Relaxed structures: Fm-3m SrCl2(111) on Pnma MgB4(100)

3 cells of SrCl2(111) on 2 of MgB4(100), with [11-2] along [011]; the film is strained by +2.7% and +0.1% in the plane and −1.5% along its normal. The learned potential PET-MAD placed the film on the substrate, for up to three pairs of terminations. DFT then relaxed up to 6 Å on each side of the interface, with the rest of the substrate held and the rest of the film rigid, and the same atoms of each slab alone.

The interface (128 B, 30 Cl, 32 Mg and 15 Sr atoms), relaxed in r2SCAN+rVV10:
205
Lattice="4.3772 7.3931 0 -4.3772 7.3931 0 0 0 56" pbc="T T F"
B 1.09 2.844 7.607
B -2.474 4.247 7.637
B 0.278 4.248 7.638
B 1.903 4.247 7.637
Mg -3.28 6.394 7.605
Mg 1.097 6.394 7.605
B 1.09 10.237 7.607
B 0.278 11.641 7.638
B -1.099 5.044 8.07
B -3.282 8.635 8.097
B 1.095 8.635 8.097
B -1.099 12.437 8.07
Mg -1.097 2.72 8.824
Mg -1.097 10.113 8.824
B -0.261 0.55 8.857
B -1.927 7.943 8.856
B -0.261 7.943 8.857
B 2.451 7.943 8.856
B -1.095 6.383 9.146
B 3.282 6.383 9.146
Mg 1.096 4.648 9.906
B -3.284 8.476 9.922
B 1.093 8.476 9.922
Mg 1.096 12.041 9.906
B -2.444 6.907 10.229
B 0.253 6.909 10.231
B 1.933 6.907 10.229
B 0.253 14.302 10.231
B 1.094 2.531 10.79
B 1.094 9.924 10.79
B -1.096 6.222 11.003
B 3.281 6.222 11.003
B -0.261 3.225 11.514
B -1.928 10.619 11.515
B -0.261 10.618 11.514
B 2.449 10.619 11.515
B -1.094 4.789 11.973
Mg -1.094 8.419 12.015
Mg 3.283 8.419 12.015
B -1.094 12.182 11.973
B 1.094 2.604 12.545
Mg -3.283 6.367 12.502
Mg 1.094 6.367 12.502
B 1.094 9.998 12.545
B -2.443 4.16 12.989
B 0.254 4.16 12.989
B 1.934 4.16 12.989
B 0.254 11.553 12.989
B -3.283 8.52 13.465
B 1.094 8.52 13.465
B -1.094 4.823 13.786
B -1.094 12.216 13.786
B -0.254 0.464 14.262
B -1.934 7.857 14.262
B -0.254 7.857 14.262
B 2.443 7.857 14.262
Mg -1.094 2.671 14.749
B -1.094 6.301 14.707
B 3.283 6.301 14.707
Mg -1.094 10.064 14.749
Mg 1.094 4.722 15.236
Mg 1.094 12.116 15.236
B -3.283 8.485 15.278
B 1.094 8.485 15.278
B -2.443 6.93 15.723
B 0.254 6.929 15.723
B 1.934 6.929 15.723
B 0.254 14.323 15.723
B 1.094 2.57 16.199
B 1.094 9.963 16.199
B -1.094 6.267 16.52
B 3.283 6.267 16.52
B -0.254 3.233 16.996
B -1.934 10.626 16.996
B -0.254 10.626 16.996
B 2.443 10.626 16.996
B -1.094 4.789 17.44
B -1.094 12.182 17.44
Mg -1.094 8.419 17.483
Mg 3.283 8.419 17.483
B 1.094 2.604 18.012
Mg -3.283 6.367 17.97
Mg 1.094 6.367 17.97
B 1.094 9.998 18.012
B -2.443 4.16 18.456
B 0.254 4.16 18.456
B 1.934 4.16 18.456
B 0.254 11.553 18.456
B -3.283 8.52 18.933
B 1.094 8.52 18.933
B -1.094 4.823 19.253
B -1.094 12.216 19.253
B -0.254 0.464 19.73
B -1.934 7.857 19.73
B -0.254 7.857 19.73
B 2.443 7.857 19.73
Mg -1.094 2.671 20.216
B -1.094 6.301 20.174
B 3.283 6.301 20.174
Mg -1.094 10.064 20.216
Mg 1.094 4.722 20.703
B -3.283 8.485 20.746
B 1.094 8.485 20.746
Mg 1.094 12.116 20.703
B -2.443 6.93 21.19
B 0.254 6.929 21.19
B 1.934 6.929 21.19
B 0.254 14.323 21.19
B 1.094 2.57 21.666
B 1.094 9.963 21.666
B -1.094 6.267 21.987
B 3.283 6.267 21.987
B -0.254 3.233 22.463
B -1.934 10.626 22.463
B -0.254 10.626 22.463
B 2.443 10.626 22.463
B -1.094 4.789 22.908
B -1.094 12.182 22.908
Mg -1.094 8.419 22.95
Mg 3.283 8.419 22.95
B 1.097 2.639 23.5
B 1.094 10.012 23.488
Mg -3.286 6.347 23.582
Mg 1.1 6.341 23.672
B -2.447 4.168 23.92
B 0.253 4.188 23.912
B 1.932 4.19 23.906
B 0.255 11.557 23.918
B -3.277 8.585 24.465
B 1.096 8.577 24.453
B -1.105 4.857 24.674
B -1.084 12.246 24.667
B -0.242 0.495 25.237
B -1.933 7.886 25.247
B -0.248 7.887 25.236
B 2.448 7.878 25.228
B 3.296 6.304 25.55
Mg -0.909 2.769 25.581
B -1.103 6.305 25.575
Mg -1.402 10.181 25.621
B 1.108 8.407 26.276
B -3.271 8.458 26.323
B 0.272 6.815 26.578
B 1.938 6.824 26.583
B -2.442 6.885 26.629
Mg 1.091 12.071 26.591
B 0.266 14.259 26.6
B 3.291 6.138 27.341
B 1.108 9.714 27.346
B -1.096 6.146 27.377
B 1.123 2.406 27.533
B -0.234 10.527 27.776
B -0.303 3.116 27.927
B -1.174 4.517 27.853
Mg 1.098 5.022 27.943
B 2.467 10.473 27.869
B -1.017 11.935 27.9
B -1.831 10.506 28
Mg -0.888 8.339 28.108
Mg 3.411 8.318 28.052
Cl -4.14 7.433 30.123
Cl 0.155 8.79 30.394
Cl 0.562 4.945 30.534
Sr -2.552 4.656 30.641
Sr -2.596 9.66 31.354
Sr 2.124 7.071 31.577
Cl -1.225 2.383 32.207
Cl -0.794 11.949 32.181
Cl -1.71 6.919 32.393
Cl 1.685 7.063 34.348
Cl -2.696 9.638 34.284
Cl -2.695 4.562 34.595
Sr -1.236 2.149 35.324
Sr -1.236 7.078 35.324
Sr -1.236 12.006 35.324
Cl 0.231 4.613 36.296
Cl -4.147 7.077 36.296
Cl 0.231 9.541 36.296
Cl -1.244 2.148 38.312
Cl -1.244 7.077 38.312
Cl -1.244 12.006 38.312
Sr 0.223 4.613 39.284
Sr -4.154 7.078 39.284
Sr 0.223 9.542 39.284
Cl -2.688 4.613 40.255
Cl 1.69 7.077 40.255
Cl -2.688 9.542 40.255
Cl 0.215 4.613 42.271
Cl -4.162 7.077 42.271
Cl 0.215 9.541 42.271
Sr -2.695 4.613 43.243
Sr 1.682 7.078 43.243
Sr -2.695 9.542 43.243
Cl -1.236 2.148 44.207
Cl -1.236 7.077 44.207
Cl -1.236 12.006 44.207
Cl 1.633 7.074 46.212
Cl -2.744 9.538 46.212
Cl 1.633 12.003 46.212
Sr -1.28 7.072 47.172
Sr 3.097 9.536 47.172
Sr -1.28 12.001 47.172
Cl 0.173 4.613 48.233
Cl 0.173 9.542 48.233
Cl 0.173 14.471 48.233

The strained slab of Fm-3m SrCl2(111) alone (30 Cl and 15 Sr atoms), relaxed in r2SCAN+rVV10:
45
Lattice="4.3772 7.3931 0 -4.3772 7.3931 0 0 0 32" pbc="T T F"
Cl -0.363 4.271 7.048
Cl -0.369 9.193 7.053
Cl -0.368 14.127 7.056
Sr 1.071 1.807 8.12
Sr 1.071 6.733 8.117
Sr 1.074 11.66 8.118
Cl -1.832 6.735 9.074
Cl 2.548 9.198 9.077
Cl -1.834 11.659 9.078
Cl 1.038 1.802 11.082
Cl 1.042 6.735 11.082
Cl 1.041 11.664 11.078
Sr 2.499 4.27 12.042
Sr -1.878 6.734 12.042
Sr 2.499 9.199 12.042
Cl -0.411 4.269 13.014
Cl 3.966 6.734 13.014
Cl -0.411 9.198 13.014
Cl 2.491 4.269 15.03
Cl -1.886 6.734 15.03
Cl 2.491 9.198 15.03
Sr -0.419 4.27 16.002
Sr 3.958 6.734 16.002
Sr -0.419 9.199 16.002
Cl 1.048 1.805 16.974
Cl 1.048 6.734 16.974
Cl 1.048 11.663 16.974
Cl -0.427 4.269 18.989
Cl 3.95 6.734 18.989
Cl -0.427 9.198 18.989
Sr 1.04 1.806 19.961
Sr 1.04 6.734 19.961
Sr 1.04 11.663 19.961
Cl 2.5 4.269 20.925
Cl -1.877 6.734 20.925
Cl 2.5 9.198 20.925
Cl 0.992 1.802 22.93
Cl 0.992 6.731 22.93
Cl 0.992 11.659 22.93
Sr 2.455 4.264 23.89
Sr -1.922 6.729 23.89
Sr 2.455 9.193 23.89
Cl -0.469 4.27 24.951
Cl 3.908 6.734 24.951
Cl -0.469 9.199 24.951
